Relaxed structures from a DFT study of interstitial F at the Σ11 (113)[1-10] symmetric tilt grain boundary in fluorite CoSi2

They can include metastable forms and reference structures, such as a clean host or a free molecule. Learned potentials proposed many of the starting structures, and made any amorphous part.

A bicrystal and its third vector (Co60FSi120), relaxed in r2SCAN:
181
Lattice="9.3966 6.233 0.0055 -5.638 6.233 0.0013 0.0068 0.0111 24.1711" pbc="T T T"
Si -1.752 3.026 0.032
Si 1.755 2.995 0.039
Si 3.632 9.228 0.039
Si 0.128 9.259 0.038
Si -3.773 4.717 1.099
Si 3.744 4.718 1.105
Si 0.014 4.781 1.129
Si 1.893 11.014 1.136
Si -1.888 6.441 1.385
Si 5.628 6.441 1.383
Si 0.01 0.151 1.483
Si 1.889 6.384 1.493
Co -1.872 4.108 2.026
Co 5.646 4.109 2.032
Co 1.871 4.043 2.056
Co 3.75 10.276 2.055
Si 1.883 1.765 2.292
Si -0.001 8.032 2.289
Si 3.761 7.998 2.294
Si 7.515 8.031 2.287
Si -0.012 3.491 3.287
Si 3.771 3.487 3.277
Si 1.867 9.724 3.295
Si 5.649 9.72 3.276
Co -0.003 1.212 3.477
Co -1.873 7.44 3.455
Co 1.876 7.446 3.488
Co 5.643 7.44 3.453
Si -1.878 5.2 4.048
Si 1.877 5.192 4.05
Si 3.755 11.426 4.047
Si 5.639 5.199 4.055
Si -3.751 6.877 4.724
Si 3.767 6.877 4.728
Si 7.512 6.891 4.747
Si -0.005 6.891 4.753
Co -3.759 4.627 5.243
Co -0.003 4.636 5.257
Co 3.762 4.626 5.251
Co 1.877 10.868 5.265
Si -0.007 2.329 5.548
Si 5.641 8.555 5.547
Si -1.874 8.554 5.551
Si 1.872 8.562 5.561
Si 1.881 4.049 6.428
Si -1.882 4.062 6.437
Si 3.76 10.286 6.432
Si 5.637 4.06 6.452
Co 1.879 1.74 6.724
Co 3.759 7.978 6.729
Co -0.004 7.996 6.777
Co 7.512 7.996 6.767
Si -3.767 5.733 7.24
Si 3.752 5.737 7.245
Si 0.008 5.737 7.251
Si 7.518 5.742 7.251
Si 0.003 1.194 7.943
Si -1.887 7.423 7.96
Si 1.885 7.419 7.954
Si 5.629 7.433 7.964
Co -1.885 5.187 8.498
Co 1.889 5.164 8.502
Co 5.632 5.198 8.512
Co 3.756 11.412 8.509
Si -1.883 2.904 8.729
Si 1.904 2.854 8.672
Si 3.751 9.1 8.677
Si -0.011 9.132 8.765
Si -3.703 4.616 9.688
Si -0.067 4.625 9.669
Si 3.841 4.597 9.702
Si 1.819 10.866 9.65
Co 0.044 2.352 9.972
Co -1.9 8.503 10.029
Co 1.9 8.563 9.991
Co 5.607 8.561 10.008
Si -0.022 0.079 10.473
Si 1.876 6.281 10.479
Si -1.884 6.125 10.608
Si 5.651 6.23 10.584
Co 1.889 4.007 10.771
Co 3.722 10.249 10.795
Si 0.003 7.803 10.932
Si 1.875 1.551 10.952
Si 3.752 7.821 10.952
Si 7.534 8.002 10.95
Co 0.062 5.576 12.013
Co 7.676 5.829 12.004
Si 0.098 3.236 12.117
Si 3.608 3.217 12.121
F 5.82 3.94 12.057
Co -3.817 5.605 12.059
Co 3.62 5.684 12.061
Si 1.792 9.521 12.114
Si 5.528 9.48 12.123
Si 1.869 1.479 13.223
Si 0.023 7.687 13.18
Si 3.752 7.758 13.221
Si 7.548 7.833 13.198
Si -1.867 6.034 13.466
Si 5.652 6.132 13.505
Si 1.874 6.111 13.592
Si 3.758 12.36 13.586
Co -1.871 8.379 14.1
Co 5.641 8.422 14.131
Co 1.883 8.452 14.135
Co 0.026 2.218 14.159
Si -3.751 4.485 14.376
Si 0.013 4.493 14.375
Si 3.773 4.471 14.357
Si 1.906 10.74 14.39
Si -0.009 9.013 15.345
Si -1.875 2.783 15.372
Si 1.916 2.774 15.38
Si 3.762 9.017 15.379
Co -1.87 5.06 15.543
Co 5.643 5.062 15.537
Co 1.903 5.046 15.578
Co 3.773 11.293 15.58
Si 0.014 1.075 16.145
Si -1.867 7.302 16.137
Si 1.895 7.306 16.13
Si 5.649 7.304 16.137
Si -3.74 5.609 16.833
Si 0.009 5.621 16.806
Si 3.777 5.61 16.833
Si 7.516 5.623 16.813
Co 0.012 7.875 17.33
Co 3.772 7.866 17.347
Co 7.526 7.872 17.344
Co 1.897 1.631 17.351
Si -1.871 3.947 17.636
Si 1.9 3.936 17.646
Si 5.646 3.946 17.629
Si 3.779 10.172 17.647
Si 0.012 2.215 18.516
Si -1.862 8.442 18.53
Si 1.89 8.448 18.516
Si 5.649 8.442 18.533
Co 0.013 4.524 18.811
Co 1.892 10.756 18.817
Co -3.743 4.507 18.856
Co 3.776 4.507 18.857
Si -3.751 6.763 19.344
Si 0.021 6.767 19.329
Si 3.765 6.763 19.339
Si 7.538 6.765 19.337
Si -1.858 5.078 20.042
Si 1.888 5.077 20.039
Si 5.659 5.077 20.044
Si 3.766 11.31 20.042
Co 0.013 1.092 20.591
Co -1.861 7.314 20.595
Co 1.891 7.326 20.594
Co 5.653 7.313 20.595
Si 0.007 3.408 20.758
Si 3.779 3.371 20.828
Si 1.885 9.641 20.764
Si 5.658 9.603 20.831
Si 1.965 1.645 21.767
Si -0.065 7.9 21.788
Si 3.842 7.878 21.766
Si 7.452 7.899 21.786
Co 1.862 3.928 22.085
Co -1.838 3.979 22.097
Co 5.678 3.98 22.101
Co 3.741 10.161 22.086
Si -5.6 6.207 22.569
Si 1.917 6.207 22.572
Si -1.876 6.349 22.696
Si 5.639 6.348 22.696
Co 0.012 2.248 22.858
Co 1.89 8.481 22.862
Si -3.752 4.546 23.039
Si 3.765 4.547 23.044
Si 0.014 4.715 23.036
Si 1.892 10.948 23.042
Co -3.818 6.847 24.1
Co 3.697 6.846 24.099
Co 0.074 6.908 24.15
Co 7.591 6.906 24.146

A bicrystal and its third vector (Co30FSi60), relaxed in r2SCAN:
91
Lattice="7.5173 0 0.0038 1.8793 6.233 0.0053 0.0121 0.0168 24.1798" pbc="T T T"
Si 1.756 2.991 0.039
Si 5.766 3.022 0.038
Si 3.744 4.712 1.105
Si 7.531 4.776 1.135
Si 3.749 0.204 1.384
Si 7.527 0.148 1.492
Co 5.645 4.104 2.032
Co 1.87 4.039 2.056
Si 1.882 1.762 2.294
Si 5.637 1.794 2.289
Si 3.771 3.483 3.278
Si 7.505 3.487 3.295
Co 3.764 1.203 3.453
Co 7.514 1.209 3.485
Si 1.877 5.19 4.049
Si 5.641 5.196 4.055
Si 1.888 0.639 4.726
Si 5.633 0.655 4.753
Co 3.762 4.622 5.251
Co 7.516 4.632 5.265
Si 3.765 2.317 5.55
Si 7.512 2.325 5.559
Si 1.882 4.044 6.429
Si 5.638 4.055 6.45
Co 1.882 1.736 6.728
Co 5.635 1.759 6.775
Si 3.755 5.73 7.246
Si 7.523 5.735 7.255
Si 3.752 1.192 7.964
Si 7.523 1.187 7.952
Co 1.889 5.164 8.506
Co 5.633 5.19 8.509
Si 1.89 2.856 8.674
Si 5.631 2.899 8.757
Si 7.464 4.633 9.649
Si 3.825 4.6 9.693
Co 3.737 2.298 10.025
Co 7.547 2.345 9.982
Si 7.521 0.061 10.467
Si 5.629 6.202 10.579
Co 1.865 3.995 10.786
Si 5.653 1.609 10.928
Si 1.867 1.583 10.955
Co 7.706 5.714 12.015
Si 3.625 3.236 12.126
Si 7.429 3.276 12.121
F 5.815 3.96 12.076
Co 3.626 5.686 12.064
Si 1.872 1.529 13.228
Si 5.676 1.496 13.193
Si 5.649 6.121 13.522
Si 1.892 6.13 13.616
Co 3.775 2.183 14.115
Co 7.533 2.224 14.157
Si 3.78 4.489 14.376
Si 7.564 4.505 14.4
Si 1.905 2.789 15.389
Si 5.642 2.79 15.363
Co 1.917 5.06 15.597
Co 5.659 5.068 15.55
Si 3.78 1.08 16.139
Si 7.544 1.082 16.149
Si 3.794 5.617 16.846
Si 7.534 5.629 16.822
Co 5.658 1.649 17.341
Co 1.907 1.638 17.356
Si 5.658 3.953 17.641
Si 1.912 3.942 17.66
Si 3.785 2.218 18.538
Si 7.541 2.222 18.525
Co 7.541 4.531 18.825
Co 3.788 4.515 18.87
Si 1.897 0.538 19.348
Si 5.669 0.542 19.338
Si 1.899 5.085 20.048
Si 5.671 5.086 20.053
Co 3.785 1.089 20.603
Co 7.539 1.101 20.603
Si 3.79 3.378 20.838
Si 7.534 3.416 20.771
Si 1.974 1.652 21.776
Si 5.583 1.674 21.795
Co 1.872 3.936 22.093
Co 5.689 3.987 22.111
Si 1.927 6.215 22.581
Si 3.772 0.122 22.703
Co 7.539 2.255 22.87
Si 7.541 4.722 23.049
Si 3.776 4.554 23.052
Co 1.831 0.62 24.108
Co 5.724 0.68 24.155
